Relaxed structures from a DFT study of W on an inner site of N in free-standing monolayer WSi2N4

They can include metastable forms and reference structures, such as a clean host or a free molecule. Learned potentials proposed many of the starting structures, and made any amorphous part.

A slab (N143Si72W37, charge -1, net moment 2 μB), relaxed in r2SCAN+rVV10:
252
Lattice="17.354 0 0 -8.677 15.029 0 0 0 23" pbc="T T F"
N 1.45 0.836 7.418
N 4.341 0.835 7.43
N 7.231 0.835 7.433
N 10.119 0.836 7.435
N 13.006 0.834 7.422
N 15.903 0.839 7.421
N 2.892 3.341 7.435
N 5.784 3.341 7.434
N 8.674 3.341 7.435
N 11.565 3.342 7.432
N 14.458 3.345 7.426
N -0.001 3.35 7.412
N 4.339 5.847 7.436
N 7.229 5.847 7.437
N 10.12 5.848 7.436
N -1.447 5.859 7.412
N 1.448 5.851 7.428
N 13.013 5.85 7.43
N -2.892 8.357 7.429
N 0.004 8.358 7.43
N 2.897 8.356 7.438
N 5.786 8.354 7.442
N 8.675 8.354 7.441
N 11.567 8.355 7.437
N -4.335 10.856 7.432
N -1.441 10.858 7.432
N 1.452 10.859 7.438
N 4.344 10.86 7.45
N 7.231 10.86 7.447
N 10.12 10.86 7.444
N -5.773 13.355 7.412
N -2.886 13.359 7.429
N 0.003 13.361 7.434
N 2.892 13.361 7.441
N 5.78 13.361 7.431
N 8.676 13.363 7.437
Si 0 1.678 7.918
Si 2.891 1.67 7.939
Si 5.783 1.67 7.933
Si 8.675 1.671 7.934
Si 11.567 1.671 7.932
Si 14.456 1.672 7.924
Si -1.445 4.185 7.92
Si 1.442 4.178 7.938
Si 4.335 4.174 7.935
Si 7.227 4.176 7.935
Si 10.121 4.176 7.934
Si 13.014 4.178 7.93
Si -2.891 6.685 7.924
Si 0.001 6.684 7.925
Si 2.892 6.682 7.933
Si 5.783 6.682 7.938
Si 8.675 6.683 7.937
Si 11.568 6.683 7.933
Si -4.337 9.188 7.933
Si -1.443 9.188 7.93
Si 1.45 9.189 7.935
Si 4.341 9.189 7.942
Si 7.231 9.191 7.943
Si 10.121 9.19 7.94
Si -5.781 11.693 7.931
Si -2.888 11.691 7.931
Si 0.004 11.692 7.934
Si 2.896 11.694 7.942
Si 5.788 11.7 7.948
Si 8.676 11.699 7.945
Si -7.22 14.195 7.917
Si -4.334 14.194 7.927
Si -1.444 14.195 7.933
Si 1.447 14.196 7.937
Si 4.339 14.199 7.938
Si 7.227 14.202 7.934
N 0.002 1.685 9.638
N 14.424 1.651 9.647
N -1.441 4.222 9.64
N -7.171 14.171 9.639
N 2.899 1.654 9.664
N 5.788 1.668 9.664
N 8.674 1.669 9.666
N 11.56 1.669 9.664
N 1.435 4.187 9.661
N 4.338 4.175 9.665
N 7.228 4.176 9.667
N 10.117 4.177 9.665
N 13.006 4.179 9.66
N -2.896 6.692 9.656
N 0.001 6.691 9.657
N 2.894 6.686 9.664
N 5.784 6.684 9.669
N 8.672 6.684 9.668
N 11.564 6.684 9.665
N -4.338 9.187 9.664
N -1.444 9.19 9.662
N 1.45 9.191 9.666
N 4.344 9.192 9.674
N 7.23 9.194 9.675
N 10.118 9.19 9.671
N -5.777 11.684 9.664
N -2.886 11.687 9.663
N 0.005 11.691 9.666
N 2.898 11.694 9.674
N 5.799 11.707 9.684
N 8.669 11.702 9.679
N -4.324 14.187 9.659
N -1.44 14.192 9.665
N 1.446 14.194 9.669
N 4.338 14.195 9.674
N 7.199 14.2 9.658
W 0.036 0.004 10.834
W 8.678 -0.001 10.918
W 11.567 0.002 10.921
W 14.457 0.022 10.923
W 1.439 2.491 10.939
W 4.338 2.501 10.914
W 7.228 2.504 10.917
W 10.118 2.506 10.916
W 13.002 2.506 10.915
W 15.879 2.517 10.87
W -2.899 5.021 10.901
W -0.003 5.016 10.902
W 2.888 5.011 10.91
W 5.78 5.01 10.918
W 8.672 5.011 10.917
W 11.564 5.012 10.914
W -4.34 7.518 10.913
W -1.446 7.519 10.911
W 1.446 7.518 10.914
W 4.338 7.518 10.92
W 7.228 7.519 10.921
W 10.119 7.517 10.918
W -5.782 10.019 10.917
W -2.889 10.019 10.915
W 0.002 10.021 10.917
W 2.895 10.023 10.922
W 5.789 10.031 10.928
W 8.675 10.029 10.927
W -7.219 12.521 10.917
W -4.33 12.52 10.915
W -1.442 12.523 10.917
W 1.449 12.526 10.921
W 4.344 12.532 10.928
W 7.241 12.558 10.945
W -5.767 15.022 10.91
W -2.886 15.026 10.915
N -1.459 4.189 12.139
N 2.902 1.65 12.167
N 5.786 1.667 12.167
N 8.674 1.67 12.168
N 11.56 1.671 12.168
N 14.454 1.671 12.187
N 1.438 4.181 12.15
N 4.333 4.173 12.165
N 7.227 4.174 12.168
N 10.118 4.176 12.166
N 13.012 4.179 12.162
N -2.895 6.683 12.161
N -0.001 6.682 12.159
N 2.889 6.68 12.166
N 5.782 6.68 12.17
N 8.674 6.681 12.169
N 11.566 6.681 12.165
N -4.337 9.183 12.167
N -1.444 9.185 12.166
N 1.447 9.185 12.169
N 4.34 9.187 12.173
N 7.23 9.188 12.175
N 10.123 9.185 12.169
N -5.777 11.683 12.168
N -2.887 11.686 12.168
N 0.002 11.688 12.17
N 2.894 11.691 12.174
N 5.791 11.703 12.181
N 8.683 11.702 12.183
N -7.212 14.191 12.16
N -4.328 14.188 12.165
N -1.443 14.191 12.169
N 1.445 14.194 12.172
N 4.34 14.2 12.175
N 7.282 14.347 12.248
W -0.26 1.402 12.93
Si 2.858 1.658 13.891
Si 5.773 1.662 13.899
Si 8.672 1.666 13.901
Si 11.569 1.668 13.9
Si -1.447 4.13 13.862
Si 1.429 4.129 13.867
Si 4.327 4.163 13.897
Si 7.223 4.169 13.9
Si 10.119 4.172 13.898
Si 13.012 4.173 13.896
Si -2.886 6.665 13.893
Si -0.002 6.656 13.892
Si 2.88 6.661 13.898
Si 5.777 6.672 13.902
Si 8.674 6.675 13.901
Si 11.57 6.676 13.897
Si -4.335 9.178 13.899
Si -1.444 9.174 13.899
Si 1.443 9.174 13.901
Si 4.334 9.177 13.905
Si 7.228 9.179 13.908
Si 10.125 9.179 13.902
Si -5.783 11.687 13.9
Si -2.891 11.685 13.901
Si 0 11.684 13.903
Si 2.892 11.687 13.906
Si 5.785 11.687 13.912
Si 8.68 11.68 13.918
Si -7.253 14.201 13.902
Si -4.347 14.193 13.899
Si -1.45 14.19 13.902
Si 1.446 14.192 13.905
Si 4.342 14.2 13.909
Si 14.489 1.675 13.951
Si 7.251 14.208 14.017
N -0.008 3.244 14.341
N 1.417 0.833 14.446
N 4.329 0.831 14.397
N 7.226 0.831 14.398
N 10.119 0.834 14.4
N 13.009 0.838 14.403
N 2.88 3.326 14.393
N 5.777 3.334 14.397
N 8.672 3.337 14.398
N 11.564 3.339 14.395
N 14.451 3.35 14.415
N -1.445 5.816 14.381
N 1.439 5.815 14.388
N 4.332 5.835 14.397
N 7.227 5.84 14.399
N 10.121 5.842 14.397
N 13.013 5.843 14.393
N -2.889 8.339 14.395
N -0.001 8.334 14.395
N 2.888 8.337 14.399
N 5.781 8.342 14.403
N 8.677 8.344 14.401
N 11.571 8.344 14.397
N -4.336 10.847 14.398
N -1.445 10.847 14.399
N 1.446 10.847 14.401
N 4.337 10.848 14.404
N 7.229 10.846 14.409
N 10.129 10.843 14.402
N -5.791 13.353 14.39
N -2.895 13.354 14.399
N -0.001 13.355 14.401
N 2.892 13.357 14.403
N 5.783 13.351 14.413
N 8.688 13.33 14.455
N 15.852 0.813 14.689
Si 0.047 1.709 15.588

A slab (N143Si72W37, charge -1), relaxed in HSE06:
252
Lattice="17.3367 0 0 -8.6683 15.014 0 0 0 23" pbc="T T F"
N 1.453 0.832 7.431
N 15.89 0.833 7.441
N 0.002 3.345 7.431
N -1.443 5.855 7.431
N -5.764 13.339 7.431
N 4.34 0.835 7.452
N 7.231 0.837 7.462
N 10.12 0.838 7.476
N 13 0.832 7.457
N 2.891 3.338 7.455
N 5.781 3.338 7.459
N 8.671 3.338 7.466
N 11.56 3.336 7.468
N 14.447 3.339 7.452
N 1.448 5.844 7.452
N 4.336 5.841 7.459
N 7.224 5.839 7.462
N 10.114 5.838 7.464
N 13.003 5.839 7.464
N -2.886 8.348 7.452
N 2.895 8.346 7.462
N 5.781 8.343 7.466
N 8.668 8.342 7.464
N 11.559 8.342 7.462
N 0.007 8.351 7.453
N -4.326 10.843 7.453
N -1.435 10.849 7.456
N 4.341 10.848 7.476
N 7.224 10.846 7.468
N 10.113 10.844 7.464
N 1.454 10.85 7.465
N -2.877 13.347 7.453
N 2.895 13.349 7.474
N 5.776 13.345 7.457
N 8.67 13.344 7.452
N 0.01 13.351 7.465
Si 0.006 1.672 7.932
Si -1.439 4.182 7.935
Si 0.003 6.679 7.948
Si -7.211 14.179 7.935
Si -4.328 14.18 7.948
Si 2.889 1.667 7.96
Si 5.781 1.668 7.958
Si 8.673 1.67 7.967
Si 11.566 1.669 7.974
Si 14.45 1.668 7.951
Si 1.444 4.171 7.96
Si 4.332 4.17 7.958
Si 7.223 4.17 7.962
Si 10.116 4.17 7.966
Si 13.007 4.169 7.964
Si -2.884 6.678 7.95
Si 2.89 6.674 7.958
Si 5.779 6.673 7.962
Si 8.668 6.673 7.962
Si 11.559 6.673 7.963
Si -4.33 9.178 7.956
Si -1.439 9.181 7.954
Si 1.45 9.18 7.96
Si 4.338 9.178 7.967
Si 7.224 9.178 7.966
Si 10.114 9.177 7.963
Si -5.772 11.679 7.95
Si -2.882 11.68 7.954
Si 0.008 11.682 7.962
Si 2.897 11.683 7.972
Si 5.784 11.685 7.974
Si 8.669 11.682 7.964
Si -1.438 14.183 7.96
Si 1.452 14.184 7.972
Si 4.341 14.184 7.972
Si 7.225 14.182 7.951
N 0.008 1.673 9.651
N 2.888 1.657 9.684
N 5.783 1.668 9.688
N 8.676 1.67 9.698
N 11.579 1.674 9.71
N 14.432 1.65 9.676
N -1.439 4.225 9.654
N 1.434 4.175 9.684
N 4.333 4.17 9.687
N 7.224 4.169 9.693
N 10.116 4.167 9.698
N 13.001 4.16 9.697
N -2.892 6.686 9.681
N 0.002 6.687 9.679
N 2.891 6.677 9.688
N 5.778 6.674 9.693
N 8.666 6.672 9.693
N 11.555 6.67 9.693
N -4.332 9.177 9.686
N -1.441 9.183 9.685
N 1.45 9.183 9.691
N 4.339 9.181 9.698
N 7.222 9.18 9.698
N 10.109 9.175 9.693
N -5.769 11.669 9.681
N -2.881 11.677 9.685
N 0.009 11.683 9.693
N 2.9 11.685 9.703
N 5.794 11.693 9.71
N 8.659 11.682 9.697
N -7.174 14.157 9.654
N -4.321 14.175 9.679
N -1.435 14.181 9.691
N 1.456 14.185 9.703
N 4.344 14.186 9.708
N 7.2 14.176 9.676
W 8.674 0.001 10.939
W 11.57 0.006 10.95
W 14.472 0.015 10.945
W -1.442 2.523 10.856
W 4.329 2.499 10.925
W 7.224 2.501 10.935
W 10.122 2.502 10.943
W -2.892 5.019 10.921
W -0.001 5.016 10.915
W 2.884 5.003 10.925
W 5.775 5.002 10.933
W 8.667 5.003 10.936
W 11.561 5.002 10.939
W -4.335 7.511 10.929
W -1.444 7.514 10.925
W 1.445 7.511 10.928
W 4.333 7.508 10.935
W 7.221 7.507 10.936
W 10.111 7.506 10.934
W -5.776 10.007 10.929
W -2.886 10.011 10.929
W 0.003 10.013 10.933
W 2.893 10.013 10.939
W 5.783 10.017 10.943
W 8.667 10.013 10.939
W -7.213 12.502 10.921
W -4.328 12.509 10.925
W -1.44 12.513 10.933
W 1.451 12.516 10.941
W 4.345 12.52 10.95
W -8.649 15.007 10.856
W -5.77 15.008 10.915
W -2.885 15.012 10.928
W 1.422 2.49 10.954
W 13.032 2.504 10.961
W 7.239 12.536 10.961
N -1.453 4.186 12.136
N -7.215 14.165 12.136
N 2.885 1.652 12.158
N 5.775 1.665 12.172
N 8.669 1.669 12.18
N 11.569 1.672 12.19
N 1.428 4.175 12.158
N 4.327 4.167 12.17
N 7.22 4.169 12.177
N 10.112 4.171 12.181
N 13.012 4.177 12.186
N -2.892 6.68 12.167
N -0.001 6.677 12.164
N 2.885 6.671 12.172
N 5.775 6.671 12.177
N 8.665 6.671 12.177
N 11.556 6.674 12.173
N -4.333 9.176 12.172
N -1.443 9.178 12.172
N 1.445 9.177 12.176
N 4.335 9.175 12.18
N 7.223 9.175 12.181
N 10.113 9.173 12.173
N -5.774 11.672 12.167
N -2.886 11.677 12.172
N 0.003 11.679 12.178
N 2.894 11.68 12.184
N 5.788 11.685 12.19
N 8.679 11.682 12.186
N -4.331 14.177 12.164
N -1.443 14.18 12.176
N 1.449 14.183 12.184
N 4.35 14.189 12.191
N 14.609 1.651 12.26
N 7.289 14.329 12.26
W -0.448 1.41 12.995
Si 2.833 1.664 13.875
Si 5.752 1.662 13.905
Si 8.654 1.666 13.912
Si 11.549 1.671 13.92
Si -1.45 4.099 13.867
Si 1.413 4.124 13.876
Si 4.314 4.159 13.901
Si 7.209 4.165 13.908
Si 10.103 4.17 13.913
Si 12.991 4.179 13.922
Si -0.012 6.645 13.898
Si -2.886 6.659 13.901
Si 2.87 6.653 13.904
Si 5.767 6.663 13.908
Si 8.661 6.669 13.909
Si 11.554 6.675 13.906
Si -4.335 9.175 13.905
Si -1.448 9.168 13.905
Si 1.436 9.163 13.909
Si 4.325 9.165 13.912
Si 7.218 9.166 13.913
Si 10.113 9.171 13.906
Si -5.789 11.688 13.901
Si -2.897 11.679 13.905
Si -0.006 11.674 13.91
Si 2.886 11.674 13.917
Si 5.777 11.669 13.92
Si 8.669 11.663 13.922
Si -7.287 14.211 13.867
Si -4.364 14.184 13.898
Si -1.459 14.179 13.909
Si 1.439 14.179 13.917
Si 4.338 14.182 13.924
Si 14.462 1.679 14.045
Si 7.24 14.187 14.045
N 4.302 0.837 14.394
N 7.207 0.833 14.405
N 10.101 0.834 14.412
N 12.983 0.836 14.426
N 1.367 0.859 14.378
N -0.017 3.257 14.378
N 2.869 3.325 14.391
N 5.764 3.332 14.403
N 8.656 3.335 14.409
N 11.544 3.34 14.414
N -1.453 5.802 14.376
N 1.431 5.809 14.394
N 4.322 5.828 14.403
N 7.215 5.834 14.406
N 10.107 5.839 14.406
N 12.993 5.848 14.405
N -2.891 8.334 14.401
N -0.007 8.324 14.4
N 2.88 8.327 14.405
N 5.772 8.332 14.409
N 8.666 8.336 14.406
N 11.556 8.34 14.403
N -4.341 10.845 14.401
N -1.451 10.84 14.404
N 1.439 10.836 14.408
N 4.328 10.833 14.412
N 7.22 10.83 14.414
N 10.116 10.831 14.405
N -2.907 13.348 14.4
N -0.009 13.344 14.408
N 2.886 13.344 14.413
N 5.771 13.327 14.426
N -5.814 13.357 14.376
N 14.414 3.362 14.46
N 8.674 13.305 14.46
N 15.801 0.782 14.755
Si 0.107 1.729 15.569

A slab (N143Si72W37, charge -1, net moment 2 μB), relaxed in HSE06:
252
Lattice="17.3367 0 0 -8.6683 15.014 0 0 0 23" pbc="T T F"
N 1.449 0.835 7.428
N 4.338 0.834 7.439
N 7.225 0.834 7.443
N 10.11 0.835 7.445
N 12.993 0.833 7.434
N 15.887 0.838 7.432
N 0 3.348 7.421
N 2.889 3.338 7.445
N 5.779 3.338 7.444
N 8.666 3.338 7.446
N 11.554 3.338 7.443
N 14.443 3.342 7.437
N 1.447 5.846 7.437
N 4.336 5.842 7.446
N 7.223 5.842 7.448
N 10.11 5.842 7.446
N 13 5.844 7.441
N -1.445 5.853 7.423
N -2.889 8.349 7.439
N 0.005 8.35 7.441
N 2.895 8.348 7.448
N 11.555 8.347 7.448
N -4.33 10.845 7.443
N -1.439 10.847 7.442
N 1.451 10.849 7.449
N -5.767 13.341 7.421
N -2.882 13.345 7.44
N 0.004 13.347 7.445
N 5.775 13.348 7.442
N 8.668 13.35 7.448
N 5.781 8.346 7.453
N 8.667 8.346 7.452
N 4.34 10.85 7.461
N 10.111 10.849 7.455
N 7.224 10.85 7.458
N 2.89 13.348 7.452
Si 0.001 1.677 7.928
Si 2.889 1.668 7.948
Si 5.778 1.668 7.943
Si 8.667 1.669 7.945
Si 11.556 1.669 7.943
Si 14.442 1.671 7.936
Si -1.443 4.181 7.931
Si 1.441 4.174 7.948
Si 4.331 4.171 7.945
Si 7.221 4.172 7.946
Si 10.111 4.172 7.945
Si 13.001 4.173 7.941
Si -2.888 6.678 7.935
Si 0.001 6.677 7.936
Si 2.889 6.676 7.943
Si 5.778 6.675 7.948
Si 8.666 6.676 7.948
Si 11.556 6.677 7.944
Si -4.333 9.179 7.943
Si -1.441 9.179 7.941
Si 1.449 9.18 7.946
Si -5.774 11.682 7.942
Si -2.885 11.679 7.942
Si 0.004 11.68 7.945
Si -7.212 14.182 7.927
Si -4.329 14.18 7.937
Si -1.442 14.181 7.943
Si 1.446 14.182 7.948
Si 7.22 14.189 7.945
Si 4.337 9.18 7.954
Si 7.224 9.182 7.954
Si 10.112 9.181 7.951
Si 2.894 11.683 7.954
Si 5.783 11.689 7.96
Si 8.668 11.688 7.957
Si 4.335 14.185 7.95
N 0.004 1.685 9.647
N -7.162 14.156 9.648
N 14.408 1.648 9.659
N 2.899 1.652 9.673
N 5.783 1.666 9.673
N 8.666 1.668 9.676
N 11.548 1.667 9.675
N -1.44 4.217 9.651
N 1.434 4.185 9.67
N 4.335 4.171 9.674
N 7.221 4.172 9.677
N 10.107 4.173 9.676
N 12.992 4.175 9.67
N -2.893 6.685 9.666
N 0.001 6.683 9.667
N 2.892 6.68 9.674
N 5.778 6.678 9.679
N 8.664 6.677 9.679
N 11.552 6.677 9.675
N -4.334 9.177 9.674
N -1.442 9.18 9.672
N 1.449 9.181 9.677
N 4.34 9.184 9.685
N 7.223 9.186 9.686
N 10.108 9.181 9.682
N -5.771 11.672 9.674
N -2.882 11.675 9.673
N 0.005 11.679 9.677
N 2.896 11.683 9.685
N 5.795 11.697 9.696
N 8.661 11.691 9.691
N -4.319 14.172 9.669
N -1.438 14.177 9.675
N 1.446 14.179 9.679
N 4.335 14.182 9.685
N 7.191 14.186 9.669
W 0.038 0.003 10.831
W 8.669 -0.001 10.92
W 11.555 0.002 10.923
W 14.444 0.023 10.927
W 1.444 2.491 10.936
W 4.336 2.498 10.915
W 7.222 2.502 10.918
W 10.107 2.503 10.918
W 12.989 2.504 10.918
W 15.86 2.514 10.872
W -2.896 5.016 10.903
W -0.003 5.01 10.904
W 2.887 5.007 10.91
W 5.775 5.005 10.919
W 8.664 5.007 10.919
W 11.552 5.008 10.916
W -4.336 7.51 10.915
W -1.445 7.511 10.912
W 1.445 7.51 10.915
W 4.334 7.511 10.922
W 7.221 7.512 10.923
W 10.109 7.51 10.92
W -5.776 10.009 10.919
W -2.886 10.009 10.917
W 0.003 10.011 10.919
W 2.893 10.013 10.924
W 5.783 10.021 10.93
W 8.667 10.019 10.929
W -7.211 12.508 10.919
W -4.325 12.507 10.917
W -1.44 12.51 10.919
W 1.448 12.513 10.923
W 4.34 12.52 10.931
W 7.236 12.546 10.948
W -5.76 15.007 10.911
W -2.883 15.011 10.916
N -1.458 4.183 12.133
N 1.438 4.178 12.142
N 2.903 1.649 12.159
N 5.781 1.665 12.159
N 8.665 1.668 12.162
N 11.548 1.67 12.162
N 14.437 1.672 12.182
N 4.329 4.169 12.158
N 7.22 4.17 12.161
N 10.108 4.172 12.16
N 12.998 4.176 12.156
N -2.892 6.677 12.154
N -0.001 6.674 12.152
N 2.887 6.673 12.159
N 5.776 6.674 12.163
N 8.665 6.674 12.163
N 11.555 6.675 12.158
N -4.332 9.174 12.16
N -1.443 9.175 12.159
N 1.446 9.176 12.162
N 4.336 9.178 12.167
N 7.223 9.179 12.169
N 10.113 9.176 12.163
N -5.77 11.671 12.161
N -2.884 11.674 12.161
N 0.002 11.676 12.163
N 2.891 11.679 12.168
N 5.786 11.692 12.176
N 8.676 11.69 12.177
N -7.205 14.178 12.153
N -4.323 14.174 12.158
N -1.441 14.177 12.162
N 1.443 14.18 12.165
N 4.335 14.186 12.17
N 7.282 14.336 12.241
W -0.24 1.399 12.929
Si 2.854 1.656 13.881
Si 5.766 1.66 13.891
Si 8.662 1.665 13.893
Si 11.554 1.666 13.893
Si 14.464 1.672 13.942
Si -1.446 4.125 13.853
Si 1.427 4.122 13.857
Si 4.322 4.158 13.888
Si 7.215 4.165 13.892
Si 10.108 4.168 13.891
Si 12.998 4.169 13.888
Si -0.002 6.648 13.884
Si -2.883 6.657 13.886
Si 2.877 6.653 13.89
Si 5.771 6.665 13.895
Si 8.665 6.668 13.894
Si 11.558 6.669 13.89
Si -4.33 9.167 13.892
Si -1.442 9.164 13.891
Si 1.442 9.164 13.894
Si 4.329 9.167 13.898
Si 7.221 9.169 13.901
Si 10.115 9.169 13.895
Si -5.777 11.674 13.892
Si -2.888 11.672 13.893
Si 0 11.672 13.895
Si 2.888 11.674 13.899
Si 5.779 11.674 13.905
Si 8.671 11.669 13.91
Si -7.243 14.184 13.896
Si -4.342 14.178 13.891
Si -1.449 14.176 13.894
Si 1.443 14.177 13.897
Si 4.334 14.184 13.902
Si 7.239 14.192 14.006
N -0.009 3.237 14.336
N 1.416 0.829 14.442
N 4.323 0.83 14.389
N 7.217 0.83 14.391
N 10.106 0.832 14.394
N 12.99 0.835 14.399
N 2.877 3.321 14.386
N 5.771 3.33 14.389
N 8.663 3.334 14.391
N 11.552 3.336 14.389
N 14.436 3.345 14.406
N -1.444 5.808 14.375
N 1.437 5.806 14.381
N 4.328 5.828 14.39
N 7.219 5.834 14.392
N 10.111 5.836 14.39
N 13 5.837 14.387
N -2.886 8.329 14.389
N -0.001 8.324 14.388
N 2.885 8.327 14.392
N 5.775 8.333 14.396
N 8.668 8.336 14.395
N 11.559 8.336 14.391
N -4.331 10.836 14.392
N -1.444 10.835 14.392
N 1.444 10.835 14.394
N 4.332 10.836 14.398
N 7.222 10.835 14.403
N 10.118 10.833 14.396
N -5.784 13.338 14.384
N -2.892 13.34 14.391
N -0.002 13.341 14.394
N 2.888 13.342 14.397
N 5.775 13.338 14.407
N 8.677 13.319 14.447
N 15.837 0.818 14.663
Si 0.044 1.71 15.579

A slab (N143Si72W37, charge -2, net moment 3 μB), relaxed in r2SCAN+rVV10:
252
Lattice="17.354 0 0 -8.677 15.029 0 0 0 23" pbc="T T F"
N 1.447 0.834 7.434
N 4.343 0.832 7.42
N 7.232 0.834 7.426
N 10.121 0.834 7.427
N 13.01 0.832 7.42
N 15.906 0.834 7.434
N 0 3.342 7.434
N 2.891 3.339 7.436
N 5.784 3.339 7.429
N 8.677 3.34 7.429
N 11.569 3.339 7.429
N 14.462 3.339 7.436
N 4.337 5.845 7.429
N 7.23 5.845 7.428
N 10.123 5.845 7.428
N 13.016 5.845 7.429
N -1.446 5.85 7.419
N 1.446 5.85 7.42
N 5.784 8.35 7.428
N 8.677 8.35 7.428
N 11.569 8.35 7.428
N -2.892 8.352 7.426
N 0 8.353 7.425
N 2.892 8.352 7.426
N -4.337 10.854 7.426
N -1.446 10.855 7.426
N 1.445 10.855 7.426
N 4.336 10.854 7.426
N 7.23 10.855 7.429
N 10.123 10.855 7.429
N -5.78 13.357 7.419
N -2.889 13.357 7.425
N 0 13.358 7.426
N 2.889 13.357 7.426
N 5.779 13.357 7.42
N 8.676 13.36 7.436
Si 2.891 1.666 7.947
Si 5.782 1.667 7.933
Si 8.677 1.668 7.933
Si 11.571 1.667 7.933
Si 14.462 1.666 7.948
Si -1.443 4.177 7.947
Si 1.442 4.177 7.947
Si 4.333 4.172 7.939
Si 7.229 4.173 7.934
Si 10.125 4.173 7.934
Si 13.02 4.172 7.939
Si -2.889 6.679 7.933
Si 0 6.679 7.932
Si 2.888 6.679 7.933
Si 5.782 6.679 7.934
Si 8.677 6.68 7.933
Si 11.571 6.679 7.934
Si -4.337 9.185 7.933
Si -1.446 9.185 7.932
Si 1.445 9.185 7.932
Si 4.337 9.185 7.933
Si 7.23 9.187 7.934
Si 10.123 9.187 7.934
Si -5.784 11.693 7.933
Si -2.892 11.69 7.932
Si 0 11.689 7.932
Si 2.891 11.69 7.933
Si 5.783 11.693 7.933
Si 8.677 11.695 7.939
Si -7.228 14.197 7.947
Si -4.339 14.194 7.933
Si -1.447 14.193 7.933
Si 1.446 14.193 7.933
Si 4.338 14.194 7.933
Si 7.227 14.197 7.948
Si 0 1.67 7.961
N 2.922 1.643 9.663
N 14.431 1.642 9.663
N 0 1.67 9.678
N 5.792 1.667 9.662
N 8.677 1.668 9.662
N 11.561 1.667 9.662
N -1.438 4.215 9.663
N 1.437 4.214 9.663
N 4.341 4.176 9.665
N 7.231 4.175 9.663
N 10.122 4.175 9.663
N 13.012 4.176 9.665
N -2.894 6.688 9.661
N 0 6.692 9.662
N 2.893 6.688 9.661
N 5.785 6.68 9.663
N 8.677 6.68 9.662
N 11.568 6.68 9.663
N -4.337 9.185 9.661
N -1.446 9.189 9.662
N 1.445 9.189 9.662
N 4.336 9.185 9.662
N 7.23 9.184 9.663
N 10.123 9.184 9.662
N -5.779 11.685 9.661
N -2.888 11.688 9.662
N 0 11.689 9.662
N 2.888 11.688 9.662
N 5.778 11.685 9.662
N 8.676 11.686 9.665
N -7.192 14.182 9.663
N -4.328 14.188 9.662
N -1.443 14.191 9.662
N 1.442 14.191 9.662
N 4.327 14.188 9.662
N 7.191 14.182 9.663
W 1.458 2.512 10.915
W 4.346 2.501 10.915
W 7.233 2.504 10.914
W 10.121 2.504 10.914
W 13.007 2.5 10.916
W 15.895 2.512 10.914
W -2.893 5.019 10.915
W 0 5.023 10.918
W 2.892 5.019 10.915
W 5.784 5.01 10.915
W 8.677 5.01 10.913
W 11.569 5.01 10.915
W -4.339 7.517 10.913
W -1.447 7.521 10.915
W 1.446 7.521 10.915
W 4.338 7.517 10.914
W 7.23 7.515 10.913
W 10.123 7.515 10.913
W -5.783 10.018 10.913
W -2.891 10.02 10.915
W 0 10.022 10.915
W 2.89 10.02 10.915
W 5.782 10.018 10.914
W 8.677 10.02 10.914
W -7.223 12.52 10.915
W -4.333 12.521 10.915
W -1.445 12.523 10.915
W 1.444 12.523 10.916
W 4.332 12.521 10.916
W 7.223 12.52 10.915
W -5.774 15.023 10.918
W -2.887 15.026 10.915
W 0 15.027 10.915
W 2.886 15.026 10.916
W 5.773 15.023 10.919
W 8.676 15.015 10.915
N 2.916 1.659 12.175
N 5.794 1.668 12.166
N 8.677 1.669 12.166
N 11.559 1.668 12.167
N 14.438 1.659 12.176
N -1.449 4.201 12.175
N 1.448 4.201 12.176
N 4.341 4.177 12.166
N 7.232 4.175 12.164
N 10.121 4.175 12.164
N 13.012 4.177 12.167
N -2.896 6.689 12.166
N 0 6.693 12.169
N 2.895 6.689 12.166
N 5.786 6.681 12.164
N 8.677 6.68 12.164
N 11.568 6.681 12.164
N -4.338 9.185 12.165
N -1.446 9.189 12.168
N 1.445 9.189 12.168
N 4.337 9.185 12.166
N 7.23 9.183 12.164
N 10.123 9.183 12.164
N -5.778 11.682 12.166
N -2.889 11.687 12.168
N 0 11.689 12.168
N 2.888 11.687 12.168
N 5.778 11.682 12.166
N 8.677 11.686 12.166
N -7.21 14.179 12.175
N -4.328 14.188 12.169
N -1.443 14.192 12.168
N 1.442 14.192 12.169
N 4.327 14.188 12.17
N 7.209 14.179 12.176
W -0.004 1.67 12.961
Si 2.87 1.674 13.906
Si 5.78 1.667 13.897
Si 8.677 1.668 13.897
Si 11.573 1.667 13.897
Si 14.484 1.674 13.907
Si -1.439 4.153 13.906
Si 1.438 4.153 13.906
Si 4.335 4.173 13.897
Si 7.229 4.173 13.894
Si 10.124 4.173 13.895
Si 13.018 4.173 13.897
Si -2.888 6.678 13.896
Si 0 6.671 13.902
Si 2.887 6.678 13.896
Si 5.782 6.679 13.894
Si 8.677 6.68 13.894
Si 11.571 6.679 13.894
Si -4.337 9.185 13.896
Si -1.445 9.183 13.899
Si 1.444 9.183 13.9
Si 4.336 9.185 13.896
Si 7.23 9.187 13.894
Si 10.124 9.187 13.894
Si -5.784 11.694 13.896
Si -2.893 11.691 13.899
Si 0 11.689 13.9
Si 2.892 11.691 13.9
Si 5.784 11.694 13.897
Si 8.677 11.693 13.897
Si -7.246 14.212 13.906
Si -4.346 14.198 13.902
Si -1.448 14.194 13.9
Si 1.447 14.194 13.9
Si 4.345 14.198 13.903
Si 7.245 14.212 13.907
N 4.344 0.837 14.403
N 7.233 0.834 14.401
N 10.12 0.835 14.402
N 13.009 0.837 14.403
N 2.899 3.344 14.419
N 5.787 3.34 14.399
N 8.677 3.34 14.398
N 11.566 3.34 14.399
N 14.453 3.345 14.42
N -1.452 5.849 14.402
N 1.451 5.849 14.403
N 4.34 5.847 14.398
N 7.231 5.845 14.397
N 10.122 5.845 14.397
N 13.014 5.847 14.398
N 5.784 8.35 14.398
N 8.677 8.349 14.397
N 11.569 8.35 14.398
N -2.893 8.352 14.401
N -0.001 8.351 14.404
N 2.893 8.352 14.401
N -4.337 10.853 14.401
N -1.446 10.855 14.403
N 1.445 10.855 14.403
N 4.336 10.853 14.401
N 7.229 10.852 14.398
N 10.124 10.852 14.398
N -5.784 13.353 14.403
N -2.892 13.358 14.404
N -0.001 13.358 14.403
N 2.891 13.358 14.404
N 5.783 13.353 14.403
N 8.677 13.35 14.419
N 1.472 0.82 14.515
N 15.88 0.819 14.519
N 0 3.371 14.517
Si 0 1.671 15.581
